Relaxed structures: Si0.09375Ge0.90625/Si0.09375Ge0.84375Sn0.0625 on Si0.75Ge0.25(001)

Each layer is strained to the substrate's lattice, and an alloy is one quasirandom cell.

Bulk Si0.09375Ge0.84375Sn0.0625, strained in its (001) plane (27 Ge, 3 Si and 2 Sn atoms), relaxed in r2SCAN+rVV10:
32
Lattice="7.7584 0 0 0 7.7584 0 0 0 11.6666" pbc="T T T"
Ge 3.895 3.892 0.706
Ge 7.737 3.887 0.715
Si 3.894 7.746 0.705
Si 7.739 7.747 0.709
Ge 5.812 0.005 2.148
Ge 1.955 3.947 2.093
Ge 1.94 7.681 2.058
Ge 5.794 3.872 2.179
Sn 1.979 1.935 3.639
Ge 5.763 1.943 3.642
Ge 1.963 5.812 3.592
Ge 5.802 5.815 3.607
Ge 0.007 5.746 5.003
Ge 7.662 2.027 5.098
Ge 3.881 5.824 5.096
Si 3.962 1.93 5.191
Ge 3.902 0.005 6.579
Ge 3.896 3.871 6.563
Ge 7.744 3.908 6.574
Sn 7.751 7.741 6.585
Ge 1.944 3.879 8.023
Ge 5.816 3.895 8.044
Ge 2.033 0.004 8.101
Ge 5.738 7.745 8.122
Ge 1.956 1.953 9.515
Ge 5.806 1.952 9.512
Ge 1.959 5.809 9.512
Ge 5.801 5.806 9.513
Ge 7.742 5.843 10.941
Ge -0.001 1.913 10.958
Ge 3.882 1.929 10.979
Ge 3.895 5.831 10.963

A superlattice of the two layers (81 Ge, 12 Si and 3 Sn atoms), relaxed in r2SCAN:
96
Lattice="7.7584 0 0 0 7.7584 0 0 0 34.6937" pbc="T T T"
Ge 3.881 0.009 0.715
Ge 3.91 3.87 0.664
Ge 7.737 3.898 0.694
Si 0.004 7.743 0.75
Si 1.926 0.003 2.094
Ge 1.95 3.875 2.095
Ge 5.841 0.001 2.16
Ge 5.816 3.874 2.164
Ge 1.938 1.912 3.522
Ge 1.945 5.845 3.516
Si 5.823 1.937 3.552
Ge 5.814 5.818 3.595
Ge 3.902 1.933 4.959
Ge 7.738 1.937 4.963
Ge 0.018 5.819 4.993
Ge 3.861 5.824 5.002
Ge 0.002 0.005 6.427
Ge 3.879 0.009 6.433
Ge 0.005 3.872 6.423
Ge 3.875 3.87 6.427
Ge 1.939 0.007 7.874
Ge 5.82 0 7.873
Ge 1.936 3.872 7.876
Ge 5.823 3.879 7.875
Ge 1.935 1.939 9.319
Ge 5.823 1.935 9.324
Ge 1.936 5.819 9.319
Ge 5.822 5.823 9.324
Ge 0.006 1.914 10.773
Ge 3.872 1.938 10.755
Ge 0 5.844 10.782
Ge 3.879 5.819 10.765
Si 0.023 0.007 12.193
Ge 3.851 0.005 12.209
Ge 3.878 3.872 12.205
Ge 7.756 3.872 12.199
Si 1.903 0 13.589
Ge 5.853 0.036 13.592
Ge 1.934 3.881 13.648
Ge 5.82 3.84 13.652
Ge 1.924 1.891 15.037
Ge 5.828 5.838 15.012
Ge 1.919 5.868 15.042
Si 5.826 1.914 15.054
Ge 3.897 5.876 16.447
Ge 3.901 1.883 16.456
Ge 7.728 1.902 16.491
Ge 7.727 5.852 16.495
Ge 3.895 3.89 17.822
Ge 7.732 3.881 17.909
Si 3.899 7.747 17.906
Si 7.727 7.752 17.922
Ge 1.939 7.686 19.25
Ge 1.973 3.94 19.254
Ge 5.771 3.873 19.347
Ge 5.807 0.006 19.357
Sn 1.983 1.941 20.828
Ge 5.753 1.953 20.834
Ge 1.968 5.804 20.767
Ge 5.794 5.806 20.798
Ge 0.01 5.742 22.185
Ge 7.66 2.035 22.284
Ge 3.876 5.822 22.288
Si 3.959 1.931 22.389
Ge 3.902 0.004 23.774
Ge 3.893 3.872 23.757
Ge 7.746 3.911 23.767
Sn 7.753 7.742 23.775
Ge 1.945 3.879 25.219
Ge 5.816 3.895 25.235
Ge 2.036 0.005 25.303
Ge 5.737 7.744 25.323
Ge 1.961 1.96 26.717
Ge 5.802 1.958 26.712
Ge 1.965 5.803 26.714
Ge 5.795 5.8 26.713
Ge 7.742 5.842 28.132
Ge 0 1.917 28.151
Ge 3.883 1.947 28.196
Ge 3.896 5.814 28.18
Ge 3.898 3.893 29.64
Ge 7.737 3.89 29.576
Si 3.895 7.746 29.56
Si 7.742 7.748 29.556
Ge 1.939 7.682 30.905
Ge 5.818 0.006 30.987
Ge 1.919 3.957 31.001
Ge 5.837 3.873 31.093
Sn 1.953 1.912 32.511
Ge 5.806 1.907 32.521
Ge 1.929 5.847 32.478
Ge 5.833 5.851 32.485
Ge 3.884 5.837 33.921
Si 3.969 1.921 34.008
Ge 7.675 1.89 34.047
Ge -0.001 5.871 33.961
